Relaxed point defects in TaNb2C3 (C2/m)

Each is one defect in a periodic cell, named by the atoms that it adds and removes. Nearby atoms may have rearranged, and its site needn't be the most stable one. Unless it was free, the lattice is the bulk crystal's, which may come from another functional.

P in place of one C atom (C35Nb24PTa12), relaxed in r2SCAN:
72
Lattice="3.6638 0 -10.3359 -4.5569 -4.7472 -10.3421 -9.1139 0 -20.6843" pbc="T T T"
Ta -9.043 -3.28 -36.082
Nb -7.261 -3.172 -33.607
C -6.35 -4.745 -32.291
C -9.111 -3.157 -32.309
C -6.365 -1.594 -32.311
Ta -10.938 -3.175 -31.042
C -7.286 -3.119 -29.787
Nb -6.431 -4.624 -28.547
Nb -9.099 -3.181 -28.45
Nb -11.83 -4.739 -28.446
Nb -6.36 -1.57 -28.45
C -8.189 -4.743 -27.126
C -10.935 -3.156 -27.131
C -5.462 -3.146 -27.127
C -8.199 -1.594 -27.127
C -5.441 -0.01 -27.125
Nb -10.031 -4.742 -25.839
Ta -7.295 -3.171 -25.849
Ta -4.547 -1.582 -25.844
Nb -4.487 -4.642 -25.725
C -6.387 -4.742 -24.565
C -9.1 -3.148 -24.571
C -6.367 -1.596 -24.577
C -3.606 -3.118 -24.536
C -3.627 -0.035 -24.533
Nb -8.186 -4.74 -23.254
Nb -5.464 -3.167 -23.264
Nb -8.184 -1.574 -23.282
Nb -2.71 -1.575 -23.289
Nb -5.461 -0.011 -23.26
C -4.534 -4.744 -21.968
C -7.293 -3.147 -21.96
C -7.274 -0.005 -21.96
C -1.811 -3.156 -21.947
C -4.557 -1.595 -21.948
Nb -6.384 -4.738 -20.694
Ta -9.11 -3.157 -20.693
Ta -3.647 -3.164 -20.686
Ta -6.389 -1.579 -20.664
Ta -0.899 -1.579 -20.663
Nb -9.11 -0.009 -20.681
Nb -3.65 -0.002 -20.674
C -8.213 -4.741 -19.414
C -5.456 -3.149 -19.408
C -8.191 -1.596 -19.402
C -2.719 -1.598 -19.41
C -5.477 -0.004 -19.409
Nb -1.869 -3.296 -18.194
Nb -4.537 -4.74 -18.105
Nb -7.281 -3.181 -18.105
Nb -4.539 -1.572 -18.097
C -6.358 -4.743 -16.79
C -3.65 -3.156 -16.783
C -6.386 -1.596 -16.791
P -0.896 -1.582 -16.81
Nb -2.74 -4.741 -15.496
Ta -5.474 -3.174 -15.507
Ta -2.863 -1.578 -15.407
C -1.808 -3.158 -14.223
C -4.584 -1.597 -14.194
C 0.939 -1.599 -14.22
Nb -3.635 -3.183 -12.911
Nb -0.895 -1.573 -12.939
Nb 1.856 -0.004 -12.926
C -2.736 -1.595 -11.617
Ta 0.916 -1.581 -10.322
C -3.635 -3.157 -9.07
C -0.863 -1.596 -9.106
C 1.806 -0.029 -9.105
Nb -2.58 -1.568 -7.856
Ta -0.918 -1.581 -5.169
C -0.006 -0.004 -3.887
